Relaxed structures from a DFT study of As on Ga's site at the Ga core of the Frank partial of vacancy type in GaAs (F-43m)

They can include metastable forms and reference structures, such as a clean host or a free molecule. Learned potentials proposed many of the starting structures, and made any amorphous part.

The defect in the dipole's cell (As309Ga307, charge +1), relaxed in r2SCAN:
616
Lattice="21.3215 -21.2769 -1.8854 20.0624 21.2769 1.9412 0 0 16.0337" pbc="T T T"
Ga 30.583 -3.908 -0.05
Ga 26.295 -11.024 0.03
As 26.303 -8.56 0.04
Ga 28.554 -7.581 0.013
As 33.084 -7.474 0.044
Ga 7.863 -6.637 0.039
Ga 35.282 -6.267 0.044
As 7.912 -4.169 0.029
As 35.291 -3.737 0.042
Ga 10.275 -3.615 -0.032
Ga 3.354 -2.954 0.026
Ga 37.649 -2.85 0.047
As 3.499 -0.469 0.039
As 37.72 -0.354 0.04
As 19.112 -18.34 0.085
Ga 21.498 -17.576 0.089
As 21.588 -15.112 0.07
Ga 23.945 -14.33 0.059
Ga 16.941 -14.111 0.072
As 23.975 -11.865 0.052
As 16.997 -11.643 0.069
Ga 19.345 -10.952 0.066
Ga 12.43 -10.402 0.075
As 19.376 -8.501 0.067
As 12.444 -7.947 0.088
Ga 21.699 -7.753 0.061
Ga 14.814 -7.389 0.06
As 21.703 -5.307 0.067
As 28.499 -5.151 0.067
As 14.844 -4.957 0.064
Ga 23.999 -4.524 0.073
Ga 17.191 -4.327 0.072
As 24.084 -2.092 0.102
As 17.245 -1.908 0.092
Ga 19.562 -1.173 0.071
Ga 12.697 -0.593 0.097
Ga 26.349 -1.218 0.219
Ga 14.955 2.118 0.22
As 12.6 1.738 0.872
Ga 9.473 7.574 1.784
As 7.361 6.189 1.937
As 14.096 7.653 1.924
As 9.532 10.034 1.872
As 16.311 11.025 1.945
Ga 11.693 11.318 1.922
As 18.64 14.323 1.948
Ga 27.46 -14.284 2.033
As 27.475 -11.78 2.041
Ga 29.687 -10.617 2.011
As 29.763 -8.147 2.033
Ga 25.144 -7.769 2.05
Ga 31.875 -6.743 2.016
As 31.855 -4.192 2.007
As 4.505 -3.833 2.028
Ga 6.893 -3.163 2.031
Ga 34.064 -2.927 2.031
As 7.173 -0.65 2.022
As 34.09 -0.317 2.024
Ga 4.814 0.321 2.018
Ga 38.957 0.457 2.044
Ga 31.874 0.9 2.034
As 4.97 2.822 2.007
As 32.137 3.418 1.987
Ga 7.376 3.611 2.016
Ga 34.527 4.007 2.008
As 25.297 4.366 2.031
As 18.538 4.524 2.045
Ga 27.647 4.917 2.014
Ga 20.826 5.305 2.027
As 34.642 6.501 2.006
As 27.725 7.354 1.997
As 20.845 7.744 1.99
Ga 30.101 7.87 2.008
Ga 23.16 8.481 1.992
Ga 16.34 8.583 1.962
As 30.121 10.326 1.996
As 23.187 10.924 1.976
Ga 25.527 11.605 1.983
Ga 18.615 11.867 1.959
As 25.562 14.052 1.973
Ga 20.979 15.106 1.96
As 21.047 17.566 1.952
As 22.683 -18.405 2.098
Ga 17.937 -17.492 2.085
As 25.12 -15.143 2.066
As 18.061 -15.014 2.076
Ga 20.424 -14.279 2.075
As 20.477 -11.817 2.068
As 13.541 -11.345 2.066
Ga 22.813 -11.047 2.058
Ga 15.895 -10.723 2.072
As 22.836 -8.591 2.06
As 15.916 -8.271 2.075
As 8.956 -7.563 2.051
Ga 18.265 -7.627 2.071
Ga 11.307 -6.961 2.062
As 25.132 -5.323 2.067
As 18.284 -5.19 2.078
As 11.321 -4.478 2.07
Ga 20.598 -4.455 2.073
Ga 27.375 -4.37 2.098
Ga 13.73 -4.114 2.069
As 20.653 -2.018 2.082
As 13.699 -1.718 2.076
Ga 22.951 -1.247 2.09
Ga 16.076 -1.075 2.082
As 22.981 1.182 2.06
As 16.255 1.316 2.095
Ga 25.292 1.961 2.067
Ga 18.521 2.094 2.066
Ga 13.995 5.26 2.129
As 27.63 -1.964 2.18
As 11.57 4.747 2.537
As 12.745 1.5 3.388
As 10.85 6.886 3.66
Ga 12.903 8.271 3.909
As 12.902 10.702 3.927
Ga 15.137 11.77 3.948
As 15.155 14.248 3.937
Ga 17.472 15.129 3.95
As 17.508 17.598 3.94
As 19.973 20.878 3.943
Ga 26.274 -11.038 4.048
As 12.442 -7.94 4.043
Ga 28.514 -7.585 4.034
As 33.066 -7.442 4.016
Ga 35.277 -6.261 4.046
As 35.282 -3.736 4.034
Ga 3.355 -2.957 4.024
Ga 29.477 -1.694 3.958
As 3.504 -0.474 3.997
As 37.715 -0.354 4.045
Ga 1.167 0.399 3.99
As 30.518 0.478 4.035
Ga 35.366 0.514 4.034
Ga 15.041 2.11 4.032
As 8.555 2.617 4.044
As 35.615 3.043 4.02
Ga 3.751 3.655 3.993
As 28.723 4.097 4.038
Ga 31.114 4.442 4.015
As 21.911 4.457 4.041
Ga 24.218 5.199 4.048
Ga 17.434 5.346 4.048
As 31.206 6.912 4.002
Ga 33.569 7.469 4.012
As 24.269 7.628 4
As 17.441 7.779 3.986
Ga 26.612 8.272 3.981
Ga 19.737 8.587 3.996
As 26.641 10.708 3.98
As 19.75 11.035 3.971
Ga 29.014 11.255 3.995
Ga 22.076 11.798 3.978
As 22.121 14.254 3.967
Ga 24.473 14.971 3.978
Ga 19.876 18.401 3.951
As 19.109 -18.343 4.093
Ga 21.496 -17.582 4.101
As 21.582 -15.119 4.082
Ga 23.938 -14.341 4.073
Ga 16.943 -14.111 4.078
As 23.961 -11.877 4.064
As 16.997 -11.646 4.073
Ga 19.345 -10.955 4.073
Ga 12.434 -10.396 4.055
As 26.281 -8.58 4.054
As 19.372 -8.506 4.073
Ga 21.696 -7.762 4.066
Ga 14.809 -7.374 4.084
Ga 7.856 -6.632 4.055
As 21.693 -5.32 4.074
As 28.509 -5.194 4.062
As 14.829 -4.936 4.097
Ga 23.989 -4.542 4.072
Ga 17.18 -4.328 4.083
As 7.898 -4.16 4.061
Ga 30.541 -3.839 4.052
Ga 37.642 -2.85 4.051
As 24.019 -2.113 4.108
As 17.219 -1.908 4.075
Ga 26.288 -1.289 4.098
Ga 19.525 -1.164 4.069
Ga 12.706 -0.785 4.138
Ga 8.246 0.115 4.147
As 26.369 1.109 4.068
As 19.552 1.266 4.1
Ga 21.852 2.023 4.06
As 15.173 4.503 4.089
Ga 10.266 -3.639 4.176
Ga 11.028 3.094 4.252
As 10.351 -1.221 4.816
Ga 28.587 1.803 4.793
Ga 9.558 7.33 5.783
As 9.601 9.882 5.827
As 7.348 6.151 5.899
As 14 7.518 5.94
Ga 11.682 11.327 5.91
Ga 27.494 -14.309 6.047
As 27.49 -11.803 6.037
Ga 29.719 -10.671 5.955
As 29.78 -8.196 6.004
Ga 31.893 -6.783 6.028
As 31.899 -4.27 6.025
As 4.469 -3.848 6.037
Ga 34.078 -2.953 6.041
As 34.131 -0.341 6.039
Ga 4.666 0.342 6.027
Ga 31.929 0.851 6.028
Ga 25.214 1.91 6.048
As 4.953 2.824 5.997
As 32.152 3.397 6.013
Ga 7.375 3.603 6.016
Ga 34.523 4.015 6.023
As 25.334 4.341 6.031
Ga 27.666 5.051 6.021
Ga 20.809 5.294 6.048
As 34.647 6.504 6.018
As 27.709 7.451 6.005
As 20.858 7.736 5.999
Ga 30.106 7.875 5.999
Ga 16.253 8.515 5.98
Ga 23.169 8.486 6.002
As 30.128 10.331 5.997
As 23.188 10.926 5.986
As 16.287 10.978 5.958
Ga 25.533 11.586 5.99
Ga 18.595 11.844 5.971
As 25.561 14.039 5.985
As 18.631 14.306 5.957
Ga 20.972 15.097 5.967
As 21.046 17.56 5.956
As 22.693 -18.404 6.109
Ga 17.94 -17.489 6.093
As 25.138 -15.146 6.074
As 18.062 -15.009 6.085
Ga 20.422 -14.276 6.083
As 20.477 -11.813 6.078
As 13.533 -11.316 6.073
Ga 22.812 -11.042 6.068
Ga 15.897 -10.733 6.077
As 22.838 -8.585 6.069
As 15.917 -8.288 6.078
Ga 25.146 -7.756 6.057
As 8.97 -7.572 6.055
Ga 18.263 -7.632 6.079
Ga 11.356 -7.091 6.075
As 25.149 -5.307 6.065
As 18.275 -5.198 6.085
As 11.406 -4.663 6.084
Ga 20.588 -4.463 6.077
Ga 27.409 -4.363 6.057
Ga 13.741 -4.01 6.104
Ga 6.835 -3.164 6.062
As 20.601 -2.028 6.086
As 27.733 -1.94 6.07
As 13.849 -1.566 6.15
Ga 22.894 -1.254 6.084
Ga 16.198 -1.034 6.103
As 6.923 -0.634 6.082
Ga 38.967 0.453 6.051
As 22.928 1.173 6.063
As 16.053 1.369 6.141
Ga 18.385 2.109 6.09
As 18.508 4.535 6.075
Ga 13.901 5.071 6.077
As 12.107 3.433 6.388
As 10.378 -1.186 7.345
Ga 28.605 1.807 7.27
As 10.703 6.87 7.842
Ga 12.83 8.205 7.928
As 12.873 10.669 7.919
Ga 15.112 11.757 7.95
As 15.144 14.243 7.94
As 17.507 17.6 7.944
As 19.999 20.881 7.95
Ga 26.289 -11.037 8.044
Ga 28.54 -7.615 8.017
As 33.081 -7.468 8.029
As 28.524 -5.212 8.035
As 7.912 -4.17 8.046
Ga 30.563 -3.862 8.021
Ga 10.275 -3.616 7.985
Ga 3.354 -2.954 8.042
Ga 26.312 -1.273 8.047
Ga 8.331 0.211 7.963
Ga 1.163 0.4 8.03
As 30.54 0.492 8.033
Ga 35.375 0.512 8.047
As 26.389 1.123 8.025
As 8.585 2.826 8.044
As 35.623 3.045 8.026
Ga 3.77 3.654 8.002
As 28.734 4.109 8.004
As 21.922 4.452 8.048
Ga 31.122 4.482 7.992
Ga 24.228 5.194 8.018
As 31.207 6.941 8.004
Ga 33.572 7.493 8.015
As 24.269 7.624 8.012
As 17.45 7.779 7.982
Ga 26.611 8.271 8.026
Ga 19.743 8.585 7.992
As 26.638 10.706 8.006
As 19.751 11.032 7.977
Ga 29.01 11.249 8
Ga 22.075 11.795 7.987
As 22.112 14.248 7.976
Ga 24.46 14.959 7.983
Ga 17.465 15.128 7.955
Ga 19.881 18.404 7.957
As 19.111 -18.34 8.099
Ga 21.497 -17.577 8.105
As 21.586 -15.115 8.086
Ga 23.942 -14.335 8.075
Ga 16.955 -14.095 8.089
As 23.971 -11.872 8.068
As 17.003 -11.631 8.085
Ga 19.35 -10.947 8.082
Ga 12.432 -10.4 8.089
As 26.292 -8.58 8.052
As 19.376 -8.499 8.083
As 12.443 -7.945 8.105
Ga 21.698 -7.755 8.073
Ga 14.814 -7.389 8.078
Ga 7.864 -6.639 8.056
Ga 35.28 -6.266 8.058
As 21.696 -5.312 8.077
As 14.842 -4.957 8.083
Ga 23.992 -4.537 8.06
Ga 17.189 -4.328 8.094
As 35.291 -3.739 8.051
Ga 37.647 -2.851 8.062
As 24.042 -2.107 8.054
As 17.234 -1.909 8.126
Ga 29.528 -1.698 8.145
Ga 19.548 -1.17 8.117
Ga 12.697 -0.595 8.118
As 3.499 -0.469 8.056
As 37.721 -0.355 8.056
As 19.562 1.26 8.066
Ga 21.86 2.017 8.069
As 15.115 4.517 8.12
Ga 17.389 5.349 8.083
Ga 14.955 2.114 8.241
Ga 10.728 4.362 8.159
As 12.6 1.737 8.891
Ga 9.472 7.572 9.805
As 14.094 7.655 9.931
As 9.532 10.031 9.895
Ga 11.69 11.323 9.919
Ga 29.685 -10.615 10.034
As 29.757 -8.15 10.049
Ga 31.904 -6.81 10.036
Ga 27.386 -4.369 10.003
As 31.912 -4.305 10.009
As 4.505 -3.833 10.044
Ga 6.893 -3.164 10.048
Ga 34.067 -2.944 10.047
As 27.687 -1.961 9.955
As 7.172 -0.65 10.039
As 34.088 -0.305 10.043
Ga 4.813 0.321 10.035
Ga 31.929 1.025 9.989
Ga 25.305 1.949 10.03
As 4.969 2.822 10.024
As 32.176 3.505 10.008
Ga 7.375 3.611 10.033
Ga 34.559 4.046 10.025
As 25.307 4.359 10.039
Ga 27.655 4.923 10.028
Ga 20.827 5.306 10.048
As 7.36 6.188 9.955
As 34.66 6.53 10.021
As 27.727 7.359 10.015
As 20.846 7.744 10.01
Ga 30.104 7.873 10.009
Ga 23.161 8.481 10.013
Ga 16.339 8.584 9.977
As 30.123 10.329 10.007
As 23.188 10.924 9.996
As 16.309 11.026 9.96
Ga 25.528 11.604 10
Ga 18.614 11.868 9.976
As 25.562 14.052 9.99
As 18.639 14.323 9.964
Ga 20.978 15.107 9.977
As 21.046 17.566 9.968
As 22.683 -18.404 10.114
Ga 17.947 -17.486 10.102
As 25.12 -15.143 10.083
As 18.069 -15.006 10.093
Ga 20.43 -14.274 10.092
Ga 27.46 -14.284 10.052
As 20.483 -11.811 10.085
As 27.474 -11.781 10.058
As 13.55 -11.325 10.084
Ga 22.818 -11.042 10.074
Ga 15.906 -10.709 10.089
As 22.841 -8.585 10.074
As 15.924 -8.26 10.093
Ga 25.149 -7.763 10.057
As 8.957 -7.564 10.068
Ga 18.274 -7.618 10.089
Ga 11.308 -6.961 10.08
As 25.139 -5.315 10.059
As 18.295 -5.182 10.097
As 11.321 -4.477 10.088
Ga 20.611 -4.448 10.088
Ga 13.731 -4.113 10.089
As 20.701 -2.013 10.105
As 13.699 -1.718 10.101
Ga 23.019 -1.251 10.1
Ga 16.076 -1.075 10.114
Ga 38.958 0.457 10.06
As 22.994 1.179 10.071
As 16.255 1.316 10.119
Ga 18.521 2.095 10.09
As 18.538 4.525 10.066
Ga 13.994 5.261 10.141
As 11.569 4.746 10.552
As 12.744 1.5 11.408
As 10.85 6.883 11.678
Ga 12.902 8.27 11.917
As 12.9 10.7 11.927
Ga 28.52 -7.532 12.041
As 33.095 -7.5 12.033
Ga 30.596 -3.938 12.006
Ga 3.355 -2.957 12.041
Ga 26.518 -1.218 12.004
As 3.504 -0.473 12.014
Ga 1.166 0.4 12.008
Ga 35.371 0.521 12.046
As 30.632 0.637 12.035
As 35.626 3.058 12.037
Ga 3.751 3.655 12.01
Ga 31.141 4.508 12.026
As 31.216 6.961 12.019
Ga 33.586 7.493 12.027
As 24.274 7.618 12.016
As 17.439 7.782 12.002
Ga 26.614 8.273 11.999
Ga 19.736 8.589 12.014
As 26.642 10.708 11.999
As 19.749 11.037 11.988
Ga 29.016 11.253 12.011
Ga 15.135 11.769 11.963
Ga 22.075 11.799 11.996
As 15.155 14.247 11.95
As 22.12 14.255 11.984
Ga 24.473 14.971 11.995
Ga 17.471 15.13 11.966
As 17.509 17.599 11.956
Ga 19.876 18.402 11.968
As 19.974 20.879 11.96
As 19.113 -18.34 12.111
Ga 21.5 -17.579 12.119
As 21.586 -15.114 12.1
Ga 23.942 -14.334 12.091
Ga 16.964 -14.087 12.095
As 23.967 -11.867 12.082
As 17.012 -11.625 12.091
Ga 26.281 -11.023 12.063
Ga 19.359 -10.938 12.09
Ga 12.438 -10.389 12.074
As 26.292 -8.557 12.068
As 19.389 -8.489 12.091
As 12.447 -7.934 12.061
Ga 21.714 -7.743 12.081
Ga 14.814 -7.368 12.104
Ga 7.856 -6.634 12.072
Ga 35.284 -6.272 12.065
As 21.724 -5.296 12.088
As 28.474 -5.115 12.053
As 14.836 -4.931 12.115
Ga 24.025 -4.517 12.069
Ga 17.189 -4.323 12.102
As 7.898 -4.161 12.078
As 35.292 -3.738 12.05
Ga 37.648 -2.847 12.069
As 24.2 -2.087 12.099
As 17.248 -1.904 12.096
Ga 19.566 -1.167 12.092
As 37.717 -0.35 12.063
As 26.404 1.157 12.055
As 19.564 1.264 12.117
Ga 21.865 2.018 12.072
Ga 15.039 2.116 12.051
As 8.553 2.617 12.062
As 28.755 4.124 12.053
As 15.169 4.509 12.105
As 21.917 4.452 12.058
Ga 24.228 5.186 12.06
Ga 17.431 5.349 12.066
Ga 10.265 -3.64 12.194
Ga 12.702 -0.784 12.158
Ga 8.245 0.115 12.164
Ga 11.026 3.094 12.269
Ga 30.201 -1.634 12.5
As 10.348 -1.222 12.833
Ga 28.607 1.833 12.806
Ga 9.558 7.329 13.803
As 9.597 9.878 13.849
As 7.348 6.151 13.918
Ga 11.697 11.288 13.929
Ga 29.71 -10.659 13.971
As 29.766 -8.178 14.018
Ga 31.926 -6.871 14.045
As 31.953 -4.387 14.018
Ga 4.665 0.342 14.044
Ga 32.002 1.043 14.044
As 4.952 2.824 14.014
As 32.196 3.527 14.042
Ga 7.375 3.603 14.033
Ga 34.575 4.063 14.043
As 25.349 4.33 14.046
Ga 27.679 5.054 14.039
As 34.67 6.542 14.036
As 13.996 7.525 13.955
As 27.713 7.453 14.025
As 20.858 7.735 14.014
Ga 30.108 7.888 14.024
Ga 16.251 8.517 13.996
Ga 23.171 8.481 14.017
As 30.131 10.341 14.019
As 23.189 10.922 14.002
As 16.285 10.979 13.975
Ga 25.532 11.586 14.008
Ga 18.593 11.845 13.988
As 25.561 14.039 14.002
As 18.629 14.308 13.974
Ga 20.971 15.098 13.984
As 21.045 17.561 13.973
As 22.695 -18.403 14.127
Ga 17.946 -17.486 14.113
As 25.139 -15.143 14.091
As 18.064 -15.007 14.103
Ga 20.424 -14.274 14.102
Ga 27.494 -14.306 14.064
As 20.479 -11.81 14.095
As 27.488 -11.796 14.054
As 13.538 -11.311 14.092
Ga 22.813 -11.04 14.086
Ga 15.901 -10.726 14.096
As 22.838 -8.582 14.088
As 15.925 -8.281 14.095
Ga 25.145 -7.764 14.077
As 8.971 -7.571 14.074
Ga 18.271 -7.624 14.096
Ga 11.356 -7.089 14.093
As 25.121 -5.313 14.091
As 18.293 -5.19 14.101
As 11.407 -4.662 14.101
Ga 20.609 -4.455 14.092
Ga 27.378 -4.415 14.099
Ga 13.743 -4.007 14.121
As 4.469 -3.848 14.054
Ga 6.834 -3.164 14.078
Ga 34.087 -2.969 14.059
As 20.686 -2.022 14.095
Ga 23.011 -1.261 14.091
Ga 16.202 -1.031 14.111
As 6.923 -0.634 14.099
As 34.122 -0.319 14.052
Ga 38.968 0.456 14.068
As 22.945 1.166 14.076
Ga 25.227 1.895 14.064
Ga 18.39 2.11 14.103
As 18.509 4.537 14.089
Ga 13.898 5.077 14.093
Ga 20.81 5.293 14.061
As 27.534 -1.967 14.232
As 13.852 -1.564 14.163
As 16.056 1.372 14.155
As 12.107 3.435 14.403
As 29.913 -1.687 14.979
Ga 28.574 1.811 15.274
As 10.378 -1.185 15.36
As 10.706 6.865 15.859
Ga 8.331 0.211 15.98
Ga 1.164 0.401 16.048
As 30.53 0.477 15.966
As 35.628 3.047 16.044
Ga 3.771 3.656 16.019
As 28.745 4.105 16.023
Ga 31.126 4.508 16.037
Ga 24.23 5.185 16.031
As 31.209 6.958 16.035
Ga 33.576 7.499 16.038
As 24.271 7.618 16.026
As 17.449 7.78 15.997
Ga 12.833 8.2 15.954
Ga 26.611 8.271 16.045
Ga 19.742 8.585 16.007
As 12.877 10.661 15.952
As 26.638 10.705 16.024
As 19.75 11.032 15.993
Ga 29.01 11.25 16.023
Ga 15.113 11.754 15.97
Ga 22.074 11.794 16.002
As 15.147 14.241 15.961
As 22.112 14.248 15.991
Ga 24.46 14.96 15.999
Ga 17.467 15.129 15.974
As 17.509 17.6 15.963
Ga 19.882 18.404 15.975
As 20 20.882 15.968
Ga 35.374 0.514 16.053
As 26.379 1.155 16.082
As 19.568 1.259 16.076
Ga 21.867 2.015 16.083
As 8.585 2.825 16.061
As 21.924 4.449 16.059
As 15.112 4.522 16.136
Ga 17.388 5.351 16.098
Ga 10.729 4.359 16.178
